Relaxed point defects in CdI (P-3m1)

Each is one defect in a periodic cell, named by the atoms that it adds and removes. Nearby atoms may have rearranged, and its site needn't be the most stable one. Unless it was free, the lattice is the bulk crystal's, which may come from another functional.

One Cd vacancy (Cd35I36), relaxed in r2SCAN+rVV10:
71
Lattice="-12.7802 0 0 6.3901 -11.068 0 0 0 18.8645" pbc="T T T"
Cd -3.948 -7.314 1.118
Cd 3.95 -7.314 1.118
I -6.389 -9.455 1.231
Cd 0.001 -7.431 1.307
Cd -6.389 -3.805 1.373
Cd -8.65 -0.198 1.415
Cd -4.129 -0.198 1.415
Cd -10.562 -3.75 1.525
Cd -2.216 -3.75 1.525
I -2.153 -8.689 2.942
I 2.155 -8.689 2.942
I 0.001 -5.034 3.017
I -6.389 -1.334 2.982
I -8.419 -5.163 3.06
I -4.359 -5.163 3.06
I -10.639 -1.365 3.077
I -2.14 -1.365 3.077
I -4.267 -9.869 6.445
I 4.269 -9.869 6.445
I 0.001 -9.871 6.456
I -6.389 -6.202 6.508
I -2.129 -6.18 6.476
I 2.131 -6.18 6.476
I -8.501 -2.493 6.452
I -4.277 -2.493 6.452
I 0.001 -2.493 6.462
Cd -4.244 -7.434 8.128
Cd 0.001 -7.418 8.115
Cd 4.247 -7.434 8.128
Cd -10.633 -3.698 8.099
Cd -6.389 -3.704 8.118
Cd -2.145 -3.698 8.099
Cd -8.528 -0.037 8.107
Cd -4.25 -0.037 8.107
Cd 0.001 -0.033 8.112
Cd -4.251 -7.395 10.781
Cd 0.001 -7.395 10.77
Cd 4.254 -7.395 10.781
Cd -10.622 -3.664 10.751
Cd -6.389 -3.691 10.77
Cd -2.156 -3.664 10.751
Cd -8.531 -0.009 10.768
Cd -4.247 -0.009 10.768
Cd 0.001 -0.015 10.772
I -6.389 -8.621 12.433
I -2.121 -8.619 12.441
I 2.123 -8.619 12.441
I -8.518 -4.923 12.418
I -4.26 -4.923 12.418
I 0.001 -4.892 12.362
I -6.389 -1.227 12.423
I -10.655 -1.231 12.451
I -2.123 -1.231 12.451
I -1.994 -5.906 15.735
I 1.996 -5.906 15.735
I -6.389 -6.069 15.829
I 0.001 -9.776 15.938
I -4.172 -9.692 15.921
I 4.174 -9.692 15.921
I -8.517 -2.409 15.911
I -4.261 -2.409 15.911
I 0.001 -2.117 16.557
Cd -8.69 -7.068 17.364
Cd -4.089 -7.068 17.364
Cd -6.389 -10.499 17.512
Cd 0.001 -7.24 17.512
Cd -2.067 -11.047 17.639
Cd 2.07 -11.047 17.639
Cd -6.389 -3.636 17.58
Cd -10.446 -3.714 17.739
Cd -2.332 -3.714 17.739
